Relaxed structures from a DFT study of gaseous OsO; name: osmium monoxide

They can include metastable forms and fragments. An ion may have rearranged or come apart. Learned potentials proposed many of the starting structures.

The neutral form of OsO (1 O and 1 Os atoms, singlet), relaxed in ωB97X-D3(BJ):
2
pbc="F F F"
Os -0.197 -0.243 -0.749
O 0.197 0.243 0.749

The cation of OsO (1 O and 1 Os atoms, charge +1, sextet), relaxed in ωB97X-D3(BJ):
2
pbc="F F F"
Os -0.158 -0.27 -0.798
O 0.158 0.27 0.798

The anion of OsO (1 O and 1 Os atoms, charge -1, quartet), relaxed in ωB97X-D3(BJ):
2
pbc="F F F"
Os -0.206 -0.28 -0.787
O 0.206 0.28 0.787
